Relaxed structures from a DFT study of the (21-33) twin boundary in AlB2-type TiB2

They can include metastable forms and reference structures, such as a clean host or a free molecule. Learned potentials proposed many of the starting structures, and made any amorphous part.

One form of the boundary (68 B and 34 Ti atoms), relaxed in r2SCAN:
102
Lattice="4.4195 0 0 1.0351 7.9356 0 0 0 25.7474" pbc="T T T"
B 1.028 1.711 0.125
B 2.062 6.185 0.621
Ti 4.271 5.324 0.741
B 2.058 4.462 0.856
B 2.06 0.996 1.343
Ti 4.27 0.122 1.462
B 3.096 7.198 1.595
B 3.101 3.752 2.06
Ti 0.88 2.89 2.168
B 3.098 2.013 2.302
B 4.126 6.496 2.834
Ti 1.913 5.624 2.961
B 4.126 4.778 3.072
B 4.133 1.304 3.527
Ti 1.907 0.451 3.644
B 5.171 7.484 3.804
B 0.755 4.058 4.245
Ti 2.935 3.214 4.275
B 0.742 2.365 4.478
B 1.805 6.763 5.042
Ti 3.981 5.901 5.25
B 1.724 4.992 5.469
B 1.807 1.71 5.734
Ti 4.035 0.794 5.779
B 2.867 7.878 5.811
B 0.753 2.605 6.914
B 0.758 4.359 6.997
Ti 2.95 3.454 7.069
Ti 1.931 0.783 7.871
B 4.15 1.638 7.945
B 5.197 7.889 7.858
B 4.142 5.13 8.225
Ti 1.923 5.985 8.441
B 4.149 6.823 8.635
B 3.103 2.377 9.129
Ti 0.892 3.258 9.224
B 3.116 4.112 9.303
B 3.115 7.53 9.862
Ti 4.279 0.474 10.014
B 2.076 1.343 10.11
B 2.074 4.811 10.533
Ti 4.288 5.665 10.673
B 2.071 6.531 10.805
B 1.041 2.058 11.31
Ti 3.25 2.929 11.42
B 1.047 3.786 11.53
B 1.044 7.238 12.04
Ti 2.215 0.172 12.168
B 4.425 1.038 12.282
B 4.427 4.498 12.745
Ti 2.217 5.358 12.866
B 4.427 6.225 12.999
B 3.392 1.75 13.495
Ti 1.183 2.612 13.615
B 3.396 3.474 13.729
B 3.395 6.94 14.216
Ti 1.185 7.813 14.336
B 2.359 0.738 14.469
B 2.354 4.184 14.934
Ti 4.575 5.046 15.041
B 2.357 5.923 15.175
B 1.329 1.44 15.707
Ti 3.541 2.312 15.834
B 1.328 3.157 15.945
B 1.322 6.632 16.4
Ti 3.548 7.484 16.518
B 0.284 0.452 16.678
B 4.7 3.878 17.119
Ti 2.519 4.722 17.148
B 4.713 5.57 17.352
B 3.65 1.173 17.916
Ti 1.474 2.034 18.123
B 3.731 2.944 18.343
B 3.647 6.226 18.607
B 2.587 0.057 18.685
Ti 1.42 7.141 18.652
B 4.702 5.331 19.788
B 4.696 3.577 19.871
Ti 2.504 4.482 19.943
B 0.257 0.047 20.731
Ti 3.524 7.153 20.744
B 1.304 6.298 20.818
B 1.313 2.806 21.098
Ti 3.532 1.951 21.315
B 1.305 1.112 21.509
B 2.352 5.558 22.002
Ti 4.563 4.678 22.098
B 2.338 3.824 22.177
B 2.339 0.406 22.735
Ti 1.176 7.462 22.887
B 3.379 6.593 22.983
B 3.38 3.124 23.406
Ti 1.167 2.27 23.547
B 3.384 1.405 23.679
B 4.413 5.877 24.184
Ti 2.205 5.007 24.293
B 4.408 4.149 24.404
B 4.411 0.697 24.913
Ti 3.239 7.763 25.042
B 1.029 6.897 25.155
B 1.027 3.437 25.619
Ti 3.238 2.577 25.74

One form of the boundary (68 B and 34 Ti atoms), relaxed in r2SCAN:
102
Lattice="4.4195 0 0 1.0351 7.9356 0 0 0 25.4014" pbc="T T T"
B 0.734 2.181 0.111
Ti 2.942 1.315 0.227
B 0.734 0.454 0.346
B 1.773 4.934 0.834
Ti 3.984 4.067 0.952
B 1.774 3.199 1.075
B 2.797 7.678 1.572
Ti 5.013 6.816 1.685
B 2.804 5.953 1.8
B 2.802 2.481 2.297
Ti 0.593 1.611 2.422
B 2.796 0.755 2.549
B 3.853 5.247 2.991
B 3.869 3.491 3.232
Ti 1.644 4.37 3.15
B 3.809 0.062 3.805
Ti 2.625 7.148 3.908
B 4.872 6.28 3.99
B 0.475 2.765 4.472
Ti 2.646 1.913 4.577
B 0.399 1.087 4.789
Ti 3.832 4.674 5.132
B 1.545 5.542 5.178
B 1.587 3.752 5.452
B 1.239 0.453 6.238
Ti 4.521 7.46 6.194
B 2.332 6.595 6.27
B 0.911 3.948 7.027
B 1.006 5.654 7.205
Ti 3.143 4.779 7.37
B 4.48 1.186 7.603
Ti 2.218 2.056 7.79
B 4.409 2.877 7.937
B 4.445 6.395 8.443
Ti 2.245 7.265 8.499
B 3.422 0.179 8.604
B 3.403 3.584 9.209
Ti 1.169 4.481 9.298
B 3.408 5.361 9.453
B 2.382 0.871 9.859
Ti 4.583 1.723 10.004
B 2.358 2.589 10.133
B 2.369 6.065 10.638
Ti 4.588 6.934 10.736
B 2.375 7.791 10.845
B 1.333 3.307 11.359
Ti 3.541 4.175 11.484
B 1.332 5.043 11.598
B 0.306 0.565 12.075
Ti 2.512 1.427 12.196
B 0.298 2.29 12.319
B 4.721 5.754 12.812
Ti 2.513 6.62 12.928
B 4.721 7.482 13.046
B 3.682 3.002 13.535
Ti 1.47 3.868 13.653
B 3.681 4.737 13.776
B 2.657 0.258 14.272
Ti 0.441 1.119 14.385
B 2.651 1.982 14.501
B 2.652 5.454 14.997
Ti 4.861 6.324 15.123
B 2.658 7.18 15.25
B 1.601 2.689 15.692
Ti 3.81 3.566 15.851
B 1.585 4.445 15.933
B 1.645 7.874 16.506
Ti 2.83 0.788 16.609
B 0.583 1.656 16.69
B 4.979 5.171 17.172
Ti 2.809 6.023 17.278
B 5.056 6.849 17.489
Ti 1.623 3.261 17.833
B 3.909 2.393 17.878
B 3.868 4.183 18.153
Ti 0.934 0.475 18.895
B 4.216 7.483 18.938
B 3.123 1.341 18.971
B 4.544 3.987 19.727
B 4.448 2.282 19.905
Ti 2.311 3.157 20.071
B 0.975 6.75 20.304
Ti 3.236 5.879 20.49
B 1.045 5.059 20.638
B 1.01 1.541 21.144
Ti 3.21 0.671 21.2
B 2.032 7.757 21.304
B 2.052 4.351 21.91
Ti 4.286 3.454 21.999
B 2.047 2.574 22.154
B 3.073 7.065 22.56
Ti 0.872 6.213 22.704
B 3.097 5.347 22.834
B 3.085 1.87 23.339
Ti 0.867 1.002 23.437
B 3.079 0.144 23.546
B 4.121 4.628 24.059
Ti 1.913 3.761 24.185
B 4.123 2.892 24.299
B 5.148 7.37 24.776
Ti 2.943 6.509 24.897
B 0.737 5.646 25.02

One form of the boundary (136 B and 68 Ti atoms), relaxed in r2SCAN:
204
Lattice="8.8389 0 0 1.0351 7.9356 0 0 0 25.7099" pbc="T T T"
B 2.189 5.964 0.141
B 6.608 5.961 0.143
Ti 4.396 5.096 0.255
Ti 8.816 5.1 0.263
B 2.183 4.237 0.379
B 6.603 4.233 0.377
B 2.186 0.774 0.872
B 6.607 0.777 0.87
Ti 5.434 7.845 0.998
Ti 9.852 7.843 0.999
B 3.221 6.98 1.119
B 7.644 6.979 1.118
B 3.223 3.521 1.585
B 7.643 3.52 1.588
Ti 1.012 2.656 1.712
Ti 5.432 2.659 1.706
B 3.22 1.791 1.839
B 7.642 1.791 1.84
B 4.253 6.266 2.325
B 8.677 6.27 2.336
Ti 6.465 5.407 2.447
Ti 2.047 5.408 2.453
B 4.252 4.545 2.57
B 8.676 4.543 2.571
B 4.256 1.077 3.045
B 8.675 1.076 3.059
Ti 2.04 0.202 3.181
Ti 6.469 0.203 3.176
B 5.284 7.277 3.298
B 9.71 7.284 3.325
B 0.88 3.836 3.778
B 5.296 3.834 3.769
Ti 3.076 2.976 3.878
Ti 7.501 2.969 3.883
B 0.87 2.096 4.024
B 5.297 2.096 4.002
B 1.905 6.575 4.549
B 6.313 6.572 4.516
Ti 4.104 5.706 4.67
Ti 8.529 5.699 4.665
B 1.903 4.865 4.802
B 6.321 4.859 4.784
B 1.918 1.383 5.225
B 6.341 1.393 5.214
Ti 4.1 0.529 5.339
Ti 8.54 0.545 5.393
B 7.361 7.581 5.459
B 2.912 7.556 5.557
Ti 0.725 3.304 6.008
Ti 5.143 3.27 5.98
B 2.948 4.136 5.98
B 7.352 4.138 5.969
B 2.951 2.437 6.172
B 7.377 2.439 6.197
B 8.37 6.819 6.622
B 3.993 6.819 6.759
Ti 6.166 5.973 6.959
Ti 1.75 5.961 7.094
B 3.925 5.04 7.195
B 8.325 5.058 7.303
Ti 6.216 0.845 7.425
B 4.022 1.759 7.423
B 8.498 1.857 7.431
B 4.037 0.002 7.479
Ti 1.864 0.913 7.46
B 8.318 6.869 8.21
B 2.972 2.588 8.631
B 7.397 2.566 8.61
B 2.982 4.329 8.729
Ti 0.75 3.426 8.787
Ti 5.172 3.418 8.781
B 7.373 4.323 8.756
B 7.433 7.722 9.413
B 2.952 7.809 9.447
Ti 4.148 0.722 9.546
Ti 8.589 0.694 9.482
B 6.379 1.543 9.607
B 1.957 1.579 9.638
B 1.959 5.049 9.964
B 6.353 5.053 9.977
Ti 4.15 5.903 10.163
Ti 8.59 5.876 10.231
B 1.952 6.755 10.306
B 6.365 6.741 10.354
B 0.905 2.293 10.819
B 5.339 2.278 10.812
Ti 3.12 3.175 10.932
Ti 7.542 3.164 10.92
B 0.929 4.023 11.025
B 5.342 4.022 11.016
B 9.755 7.459 11.538
B 5.338 7.457 11.551
Ti 2.082 0.39 11.679
Ti 6.514 0.379 11.668
B 4.303 1.261 11.797
B 8.718 1.259 11.784
B 4.301 4.726 12.238
B 8.723 4.722 12.251
Ti 2.095 5.59 12.373
Ti 6.509 5.585 12.381
B 8.722 6.449 12.512
B 4.297 6.451 12.501
B 3.266 1.974 12.998
B 7.685 1.972 12.996
Ti 1.058 2.836 13.118
Ti 5.478 2.839 13.11
B 3.271 3.703 13.232
B 7.691 3.699 13.234
B 3.267 7.158 13.725
B 7.688 7.162 13.727
Ti 0.022 0.092 13.854
Ti 4.44 0.09 13.853
B 2.23 0.956 13.973
B 6.653 0.956 13.973
B 2.231 4.416 14.443
B 6.651 4.415 14.44
Ti 4.442 5.277 14.561
Ti 8.862 5.28 14.567
B 2.232 6.144 14.695
B 6.654 6.144 14.694
B 1.197 1.666 15.191
B 5.621 1.669 15.18
Ti 3.409 2.528 15.302
Ti 7.828 2.527 15.308
B 1.198 3.392 15.426
B 5.622 3.391 15.425
B 1.199 6.859 15.914
B 5.618 6.858 15.9
Ti 3.405 7.732 16.031
Ti 7.834 7.733 16.035
B 0.164 0.652 16.18
B 4.59 0.658 16.153
B 4.578 4.102 16.624
B 8.994 4.099 16.633
Ti 2.373 4.966 16.738
Ti 6.798 4.96 16.733
B 4.577 5.839 16.857
B 9.004 5.84 16.878
B 3.561 1.363 17.371
B 7.969 1.36 17.404
Ti 1.346 2.237 17.52
Ti 5.77 2.23 17.525
B 3.553 3.077 17.639
B 7.971 3.071 17.657
B 3.533 6.542 18.069
B 7.956 6.552 18.08
Ti 1.334 7.391 18.248
Ti 5.774 7.407 18.194
B 2.514 0.355 18.314
B 6.962 0.379 18.412
B 2.522 3.798 18.824
B 6.926 3.8 18.835
Ti 4.731 4.665 18.835
Ti 9.149 4.632 18.863
B 6.923 5.499 19.027
B 2.497 5.497 19.052
B 1.504 1.117 19.477
B 5.881 1.117 19.614
Ti 3.708 1.963 19.814
Ti 8.124 1.975 19.949
B 5.949 2.895 20.05
B 1.549 2.877 20.158
B 1.376 6.079 20.286
B 5.852 6.177 20.278
Ti 8.01 7.023 20.315
Ti 3.659 7.091 20.28
B 5.837 7.934 20.334
B 1.556 1.066 21.065
B 6.902 5.348 21.486
B 2.477 5.37 21.465
B 2.501 3.613 21.611
B 6.892 3.606 21.584
Ti 4.702 4.518 21.636
Ti 9.124 4.509 21.642
B 6.922 0.126 22.302
B 2.441 0.214 22.268
Ti 1.285 7.242 22.337
Ti 5.726 7.214 22.401
B 3.495 6.392 22.462
B 7.917 6.356 22.493
B 3.521 2.883 22.832
B 7.915 2.887 22.819
Ti 5.724 2.033 23.017
Ti 1.284 2.059 23.086
B 3.509 1.194 23.209
B 7.922 1.18 23.16
B 8.969 5.642 23.674
B 4.535 5.657 23.667
Ti 2.332 4.772 23.775
Ti 6.754 4.76 23.787
B 4.532 3.914 23.871
B 8.945 3.913 23.88
B 0.119 0.476 24.393
B 4.536 0.478 24.406
Ti 7.792 7.546 24.534
Ti 3.36 7.557 24.523
B 1.156 6.677 24.639
B 5.571 6.675 24.652
B 1.151 3.213 25.106
B 5.573 3.209 25.093
Ti 7.779 2.345 25.228
Ti 3.365 2.351 25.236
B 1.152 1.486 25.367
B 5.577 1.485 25.356

One form of the boundary (68 B and 34 Ti atoms), relaxed in r2SCAN:
102
Lattice="4.4195 0 0 1.0351 7.9356 0 0 0 25.6185" pbc="T T T"
B 4.422 0.554 0.348
Ti 3.243 7.624 0.479
B 1.032 6.755 0.605
B 1.032 3.293 1.054
Ti 3.24 2.43 1.182
B 1.035 1.567 1.319
B 2.069 6.043 1.809
Ti 4.276 5.181 1.923
B 2.061 4.317 2.042
B 2.068 0.851 2.531
Ti 5.313 7.917 2.664
B 3.099 7.058 2.796
B 3.106 3.603 3.237
Ti 0.89 2.734 3.358
B 3.103 1.866 3.498
B 4.134 6.352 4.011
Ti 1.917 5.481 4.136
B 4.134 4.628 4.237
B 4.14 1.158 4.733
Ti 1.918 0.304 4.874
B 5.17 7.357 5.005
B 0.767 3.901 5.4
Ti 2.958 3.057 5.454
B 0.75 2.206 5.687
B 1.798 6.635 6.212
Ti 4.011 5.749 6.34
B 1.734 4.865 6.575
B 1.823 1.599 6.935
Ti 4.036 0.653 7.057
B 2.83 7.674 7.175
B 0.753 2.595 8.065
B 0.785 4.358 8.068
Ti 2.948 3.447 8.196
B 3.805 6.873 8.291
Ti 1.942 0.918 9.095
B 4.163 1.748 9.128
B 4.125 5.277 9.194
Ti 1.91 6.111 9.53
B 4.155 6.962 9.859
B 3.115 2.5 10.271
Ti 0.898 3.369 10.325
B 3.098 4.259 10.383
B 3.091 7.682 11.012
Ti 4.29 0.62 11.13
B 2.084 1.494 11.276
B 2.066 4.955 11.634
Ti 4.281 5.805 11.793
B 2.068 6.662 11.955
B 1.035 2.206 12.441
Ti 3.254 3.076 12.543
B 1.044 3.933 12.651
B 1.033 7.381 13.157
Ti 2.211 0.312 13.289
B 4.422 1.181 13.415
B 4.422 4.642 13.863
Ti 2.214 5.505 13.992
B 4.42 6.369 14.128
B 3.386 1.892 14.618
Ti 1.179 2.754 14.732
B 3.393 3.619 14.851
B 3.386 7.084 15.341
Ti 0.142 0.019 15.473
B 2.355 0.878 15.605
B 2.348 4.333 16.046
Ti 4.565 5.202 16.167
B 2.352 6.07 16.307
B 1.32 1.583 16.82
Ti 3.537 2.455 16.945
B 1.32 3.308 17.046
B 1.314 6.777 17.542
Ti 3.537 7.632 17.684
B 0.285 0.578 17.814
B 4.688 4.035 18.209
Ti 2.497 4.878 18.263
B 4.705 5.729 18.496
B 3.657 1.3 19.021
Ti 1.444 2.187 19.149
B 3.721 3.07 19.385
B 3.631 6.337 19.745
Ti 1.419 7.283 19.866
B 2.625 0.262 19.984
B 4.67 3.578 20.877
B 4.702 5.341 20.874
Ti 2.506 4.489 21.005
B 1.649 1.062 21.101
B 1.292 6.188 21.938
Ti 3.512 7.017 21.904
B 1.33 2.659 22.004
Ti 3.545 1.824 22.339
B 1.3 0.974 22.669
Ti 4.556 4.567 23.134
B 2.34 5.435 23.08
B 2.357 3.677 23.193
B 2.364 0.253 23.821
Ti 1.164 7.316 23.94
B 3.371 6.442 24.085
B 3.388 2.98 24.443
Ti 1.173 2.131 24.602
B 3.387 1.274 24.764
B 4.42 5.73 25.25
Ti 2.201 4.859 25.352
B 4.41 4.003 25.46

The cleaved cell (68 B and 34 Ti atoms), relaxed in r2SCAN:
102
Lattice="4.4195 0 0 1.0351 7.9356 0 0 0 38.7474" pbc="T T F"
B 0.866 2.693 7.104
Ti 2.972 3.517 7.188
B 0.846 4.327 7.323
B 5.247 7.861 7.809
Ti 1.91 0.808 7.877
B 4.161 1.628 7.865
B 4.144 5.115 8.348
Ti 1.918 5.981 8.539
B 4.141 6.855 8.583
B 3.117 2.36 9.17
Ti 0.896 3.215 9.356
B 3.124 4.096 9.409
B 3.117 7.554 9.872
Ti 4.283 0.492 10.052
B 2.076 1.345 10.141
B 2.072 4.813 10.608
Ti 4.286 5.674 10.724
B 2.072 6.542 10.844
B 1.047 2.06 11.372
Ti 3.246 2.926 11.498
B 1.047 3.794 11.607
B 1.046 7.246 12.087
Ti 2.22 0.177 12.206
B 4.427 1.039 12.331
B 4.427 4.504 12.808
Ti 2.222 5.368 12.917
B 4.427 6.232 13.052
B 3.396 1.752 13.551
Ti 1.186 2.612 13.677
B 3.398 3.478 13.789
B 3.398 6.946 14.271
Ti 1.189 7.819 14.388
B 2.361 0.741 14.524
B 2.356 4.188 14.991
Ti 4.578 5.054 15.099
B 2.358 5.93 15.229
B 1.332 1.444 15.764
Ti 3.544 2.317 15.892
B 1.33 3.162 16.003
B 1.324 6.638 16.455
Ti 3.551 7.489 16.575
B 0.287 0.457 16.735
B 4.702 3.884 17.176
Ti 2.52 4.727 17.203
B 4.714 5.576 17.406
B 3.654 1.177 17.975
Ti 1.475 2.037 18.177
B 3.73 2.949 18.399
B 2.589 0.062 18.742
B 3.648 6.231 18.664
Ti 1.42 7.144 18.708
B 4.696 5.335 19.848
B 4.69 3.581 19.927
Ti 2.499 4.486 19.998
B 0.251 0.05 20.787
Ti 3.518 7.155 20.802
B 1.299 6.302 20.873
B 1.305 2.811 21.158
Ti 3.525 1.955 21.375
B 1.299 1.117 21.563
B 2.346 5.561 22.058
B 2.331 3.827 22.233
Ti 4.556 4.682 22.154
B 2.332 0.409 22.792
Ti 1.167 7.465 22.942
B 3.372 6.596 23.038
B 3.372 3.128 23.467
Ti 1.16 2.275 23.606
B 3.377 1.409 23.735
B 4.405 5.879 24.239
Ti 2.196 5.009 24.346
B 4.401 4.151 24.459
B 4.404 0.702 24.969
Ti 3.234 7.768 25.094
B 1.021 6.899 25.208
B 1.016 3.44 25.682
Ti 3.231 2.581 25.816
B 1.019 1.718 25.933
B 2.054 6.184 26.419
Ti 4.262 5.318 26.539
B 2.053 4.455 26.657
B 2.054 1.007 27.143
Ti 4.258 0.14 27.256
B 3.092 7.207 27.377
B 3.08 3.751 27.899
Ti 0.875 2.886 28.017
B 3.081 2.025 28.136
B 4.12 6.491 28.608
Ti 1.907 5.637 28.697
B 4.125 4.764 28.873
B 4.131 1.307 29.339
Ti 1.905 0.426 29.39
B 5.161 7.508 29.578
Ti 2.925 3.192 30.205
B 0.729 4.065 30.16
B 0.733 2.326 30.396
B 1.833 5.072 30.939
Ti 3.952 5.953 30.872
B 1.785 6.774 30.883
B 1.854 1.538 31.424
Ti 3.981 0.728 31.558
B 2.907 7.841 31.644
